Relaxed crystal structures

La7Ir5 (C2/m), relaxed in r2SCAN+rVV10:
{"group": "C2/m", "cell": {"a": 13.673, "b": 4.075, "c": 12.287, "beta": 105.58}, "sites": [["La", "2a", 0, 0, 0], ["La", "4i", 0.1547, 0, 0.5497], ["La", "4i", 0.2378, 0, 0.8589], ["La", "4i", 0.4567, 0, 0.7151], ["Ir", "2d", 0, 0.5, 0.5], ["Ir", "4i", 0.1962, 0, 0.3112], ["Ir", "4i", 0.3855, 0, 0.0763]]}

La7Ir5 (C2/m), relaxed in r2SCAN+rVV10:
{"group": "C2/m", "cell": {"a": 14.182, "b": 3.997, "c": 24.176, "beta": 107.06}, "sites": [["La", "4i", 0.142, 0, 1.0043], ["La", "4i", 0.1336, 0, 0.1542], ["La", "4i", 0.3881, 0, 0.1445], ["La", "4i", 0.3835, 0, 0.2936], ["La", "4i", 0.6431, 0, 0.2872], ["La", "4i", 0.635, 0, 0.4351], ["La", "4i", 0.8916, 0, 0.4252], ["Ir", "4i", 0.7426, 0, 0.0807], ["Ir", "4i", 0.7743, 0, 0.205], ["Ir", "4i", 0.996, 0, 0.2286], ["Ir", "4i", 0.032, 0, 0.3578], ["Ir", "4i", 0.2503, 0, 0.3801]]}

Pt2In3 (P-3m1), relaxed in r2SCAN+rVV10:
{"group": "P-3m1", "cell": {"a": 4.546, "c": 5.544}, "sites": [["Pt", "2d", "1/3", "2/3", 0.1625], ["In", "1a", 0, 0, 0], ["In", "2d", "1/3", "2/3", 0.6507]]}

SrAg5 (P6/mmm), relaxed in r2SCAN+rVV10:
{"group": "P6/mmm", "cell": {"a": 5.662, "c": 4.58}, "sites": [["Sr", "1a", 0, 0, 0], ["Ag", "2c", "1/3", "2/3", 0], ["Ag", "3g", 0.5, 0, 0.5]]}

Sr (Fm-3m), relaxed in r2SCAN+rVV10:
{"group": "Fm-3m", "cell": {"a": 6.08}, "sites": [["Sr", "4a", 0, 0, 0]]}

Mg5Rh3 (I4/mmm), relaxed in r2SCAN+rVV10:
{"group": "I4/mmm", "cell": {"a": 4.45, "c": 12.728}, "sites": [["Mg", "2a", 0, 0, 0], ["Mg", "8g", 0, 0.5, 0.136], ["Rh", "2b", 0, 0, 0.5], ["Rh", "4e", 0, 0, 0.2484]]}

Mg5Rh3 (P4/mmm), relaxed in r2SCAN+rVV10:
{"group": "P4/mmm", "cell": {"a": 3.161, "c": 12.923}, "sites": [["Rh", "1a", 0, 0, 0], ["Mg", "2h", 0.5, 0.5, 0.1117], ["Mg", "2g", 0, 0, 0.2734], ["Rh", "2h", 0.5, 0.5, 0.3794], ["Mg", "1b", 0, 0, 0.5]]}
